Relaxed crystal structures

CsC7Bi3 (P-6), relaxed in r2SCAN+rVV10:
{"group": "P-6", "cell": {"a": 6.523, "c": 13.927}, "sites": [["Cs", "2g", 0, 0, 0.2261], ["Bi", "6l", 0.4949, 0.505, 0.3896], ["C", "3j", 0.1908, 0.2386, 0], ["C", "3j", 0.8092, 0.7614, 0], ["C", "3j", 0.3811, 0.4765, 0], ["C", "3j", 0.6189, 0.5235, 0], ["C", "1c", "1/3", "2/3", 0], ["C", "1e", "2/3", "1/3", 0]]}

CsC7Bi3 (Pc), relaxed in r2SCAN+rVV10:
{"group": "Pc", "cell": {"a": 6.548, "b": 12.751, "c": 13.029, "beta": 120.18}, "sites": [["Cs", "2a", 0, 0.2307, 0], ["Cs", "2a", 0.1713, 0.2566, 0.6764], ["C", "2a", 0.0642, 0.4912, 0.8818], ["C", "2a", 0.112, 0.494, 0.7866], ["C", "2a", 0.2074, 0.496, 0.0962], ["C", "2a", 0.2552, 0.4928, 1.0011], ["C", "2a", 0.3499, 0.4941, 0.8105], ["C", "2a", 0.3981, 0.4982, 0.7153], ["C", "2a", 0.4929, 0.4941, 0.0248], ["C", "2a", 0.5405, 0.4922, 0.9296], ["C", "2a", 0.6356, 0.4956, 0.7389], ["C", "2a", 0.6833, 0.5001, 0.6438], ["C", "2a", 0.7783, 0.4926, 0.9532], ["C", "2a", 0.8262, 0.4918, 0.858], ["C", "2a", 0.921, 0.4992, 0.6675], ["C", "2a", 0.969, 0.4957, 0.0724], ["Bi", "2a", 0.067, 0.23, 0.3258], ["Bi", "2a", 0.5047, 0.0652, 0.0055], ["Bi", "2a", 0.5135, 0.0044, 0.2591], ["Bi", "2a", 0.5366, 0.1661, 0.5414], ["Bi", "2a", 0.5809, 0.2306, 0.3274], ["Bi", "2a", 1, 0.0034, 0.2589]]}

CsC7Bi3 (Pc), relaxed in r2SCAN:
{"group": "Pc", "cell": {"a": 6.551, "b": 13.23, "c": 13.047, "beta": 120.15}, "sites": [["Cs", "2a", 0, 0.2295, 0], ["Cs", "2a", 0.1674, 0.26, 0.6712], ["C", "2a", 0.0743, 0.4935, 0.8771], ["C", "2a", 0.1221, 0.496, 0.782], ["C", "2a", 0.2174, 0.4964, 0.0915], ["C", "2a", 0.2652, 0.4942, -0.0037], ["C", "2a", 0.36, 0.4958, 0.8058], ["C", "2a", 0.4081, 0.4991, 0.7106], ["C", "2a", 0.503, 0.4951, 0.0201], ["C", "2a", 0.5506, 0.494, 0.9249], ["C", "2a", 0.6458, 0.4973, 0.7342], ["C", "2a", 0.6934, 0.5009, 0.6391], ["C", "2a", 0.7884, 0.494, 0.9485], ["C", "2a", 0.8363, 0.494, 0.8533], ["C", "2a", 0.9312, 0.5003, 0.6629], ["C", "2a", 0.9791, 0.4959, 0.0677], ["Bi", "2a", 0.0668, 0.2224, 0.3248], ["Bi", "2a", 0.5018, 0.0643, 0.0024], ["Bi", "2a", 0.509, 0.0041, 0.2568], ["Bi", "2a", 0.5362, 0.1589, 0.54], ["Bi", "2a", 0.5792, 0.2233, 0.3261], ["Bi", "2a", 0.0008, 0.0029, 0.2567]]}

NaC7Bi3 (P6/m), relaxed in r2SCAN+rVV10:
{"group": "P6/m", "cell": {"a": 6.545, "c": 10.182}, "sites": [["Na", "2e", 0, 0, 0.2633], ["C", "2c", "1/3", "2/3", 0], ["C", "6j", 0.0478, 0.2387, 0], ["C", "6j", 0.0954, 0.4767, 0], ["Bi", "6i", 0.5, 0, 0.354]]}

KC7Bi3 (P6/m), relaxed in r2SCAN+rVV10:
{"group": "P6/m", "cell": {"a": 6.553, "c": 11.177}, "sites": [["K", "2e", 0, 0, 0.243], ["C", "2c", "1/3", "2/3", 0], ["C", "6j", 0.0478, 0.2389, 0], ["C", "6j", 0.0954, 0.4766, 0], ["Bi", "6i", 0.5, 0, 0.3672]]}

CsC8Bi3 (P21/m), relaxed in r2SCAN+rVV10:
{"group": "P2_1/m", "cell": {"a": 9.846, "b": 4.268, "c": 12.235, "beta": 93.96}, "sites": [["Cs", "2e", 0.7067, 0.25, 0.2348], ["Bi", "2e", 0.0431, 0.25, 0.0828], ["Bi", "2e", 0.3419, 0.25, 0.0472], ["Bi", "2e", 0.6379, 0.25, 0.7833], ["C", "4f", 0.0625, 0.0833, 0.5003], ["C", "4f", 0.3126, 0.0834, 0.5009], ["C", "4f", 0.5624, 0.0834, 0.4992], ["C", "4f", 0.8127, 0.0834, 0.4999]]}

CsNaC14Bi6 (P6), relaxed in r2SCAN+rVV10:
{"group": "P6", "cell": {"a": 6.54, "c": 11.904}, "sites": [["Cs", "1a", 0, 0, 0], ["Na", "1a", 0, 0, 0.4966], ["C", "2b", "1/3", "2/3", 0.7391], ["C", "6d", 0.0478, 0.2386, 0.7373], ["C", "6d", 0.0954, 0.4765, 0.7389], ["Bi", "3c", 0.5, 0, 0.184], ["Bi", "3c", 0.5, 0, 0.4349]]}

CsKC14Bi6 (P6), relaxed in r2SCAN+rVV10:
{"group": "P6", "cell": {"a": 6.521, "c": 12.912}, "sites": [["Cs", "1a", 0, 0, -0.0087], ["K", "1a", 0, 0, 0.5345], ["C", "2b", "1/3", "2/3", 0.7483], ["C", "6d", 0.0478, 0.2387, 0.748], ["C", "6d", 0.0954, 0.4766, 0.7482], ["Bi", "3c", 0.5, 0, 0.1713], ["Bi", "3c", 0.5, 0, 0.4083]]}

Cs2PbC14Bi6 (P6/m), relaxed in r2SCAN+rVV10:
{"group": "P6/m", "cell": {"a": 6.533, "c": 14.149}, "sites": [["Cs", "2e", 0, 0, 0.2215], ["Pb", "1b", 0, 0, 0.5], ["C", "2c", "1/3", "2/3", 0], ["C", "6j", 0.0478, 0.2386, 0], ["C", "6j", 0.0954, 0.4765, 0], ["Bi", "6i", 0.5, 0, 0.3891]]}

Cs2PbC14Bi6 (P-6), relaxed in r2SCAN+rVV10:
{"group": "P-6", "cell": {"a": 6.531, "c": 14.268}, "sites": [["Cs", "2g", 0, 0, 0.2195], ["Pb", "1b", 0, 0, 0.5], ["Bi", "6l", 0.0001, 0.5316, 0.3901], ["C", "3j", 0.1908, 0.2386, 0], ["C", "3j", 0.8092, 0.7614, 0], ["C", "3j", 0.3811, 0.4765, 0], ["C", "3j", 0.6189, 0.5235, 0], ["C", "1c", "1/3", "2/3", 0], ["C", "1e", "2/3", "1/3", 0]]}

Cs2PbC14Bi6 (Pm), relaxed in r2SCAN+rVV10:
{"group": "Pm", "cell": {"a": 6.528, "b": 14.446, "c": 6.528, "beta": 119.83}, "sites": [["Cs", "2c", 0, 0.2834, 0], ["Pb", "1a", 0.1346, 0, 0.1288], ["C", "1b", 0.0524, 0.5, 0.8128], ["C", "1b", 0.1, 0.5, 0.6224], ["C", "1b", 0.1955, 0.5, 0.2423], ["C", "1b", 0.2432, 0.5, 0.0514], ["C", "1b", 0.338, 0.5, 0.6703], ["C", "1b", 0.3856, 0.5, 0.48], ["C", "1b", 0.4811, 0.5, 0.0991], ["C", "1b", 0.5281, 0.5, 0.9081], ["C", "1b", 0.6235, 0.5, 0.5272], ["C", "1b", 0.6711, 0.5, 0.3369], ["C", "1b", 0.766, 0.5, 0.9558], ["C", "1b", 0.8137, 0.5, 0.7648], ["C", "1b", 0.9092, 0.5, 0.3847], ["C", "1b", 0.9568, 0.5, 0.1943], ["Bi", "2c", 0.4926, 0.1431, 0.4928], ["Bi", "2c", 0.5185, 0.1043, 0.9721], ["Bi", "2c", 0.9653, 0.1044, 0.5156]]}

Cs2PbC14Bi6 (P-3), relaxed in r2SCAN+rVV10:
{"group": "P-3", "cell": {"a": 6.522, "c": 13.414}, "sites": [["Cs", "2d", "1/3", "2/3", 0.5605], ["Pb", "1b", 0, 0, 0.5], ["C", "2d", "1/3", "2/3", -0.0006], ["C", "6g", 0.0476, 0.238, 0], ["C", "6g", 0.0952, 0.4762, -0.0002], ["Bi", "6g", 0.3064, 0.1528, 0.7221]]}

Cs2PbC14Bi6 (P1), relaxed in r2SCAN+rVV10:
{"group": "P1", "cell": {"a": 6.538, "b": 14.323, "c": 6.534, "alpha": 90.03, "beta": 119.91, "gamma": 90.07}, "sites": [["Cs", "1a", 0, 0.2838, 0], ["Cs", "1a", 0.0038, 0.7194, 0.0026], ["Bi", "1a", 0.174, -0.0003, 0.1727], ["C", "1a", 0.0512, 0.5016, 0.8113], ["C", "1a", 0.0987, 0.5017, 0.6209], ["C", "1a", 0.1943, 0.5016, 0.2408], ["C", "1a", 0.242, 0.5016, 0.0499], ["C", "1a", 0.3368, 0.5017, 0.6687], ["C", "1a", 0.3844, 0.5016, 0.4785], ["C", "1a", 0.4799, 0.5017, 0.0975], ["C", "1a", 0.5269, 0.5017, 0.9066], ["C", "1a", 0.6223, 0.5017, 0.5256], ["C", "1a", 0.67, 0.5017, 0.3354], ["C", "1a", 0.7648, 0.5017, 0.9542], ["C", "1a", 0.8125, 0.5016, 0.7634], ["C", "1a", 0.908, 0.5017, 0.3832], ["C", "1a", 0.9556, 0.5016, 0.1929], ["Pb", "1a", 0.4982, 0.1539, 0.4987], ["Bi", "1a", 0.5053, 0.8522, 0.5055], ["Bi", "1a", 0.5205, 0.1034, 0.9727], ["Bi", "1a", 0.4985, 0.893, 0.9666], ["Bi", "1a", 0.9681, 0.104, 0.5175], ["Bi", "1a", 0.9637, 0.8933, 0.4962]]}
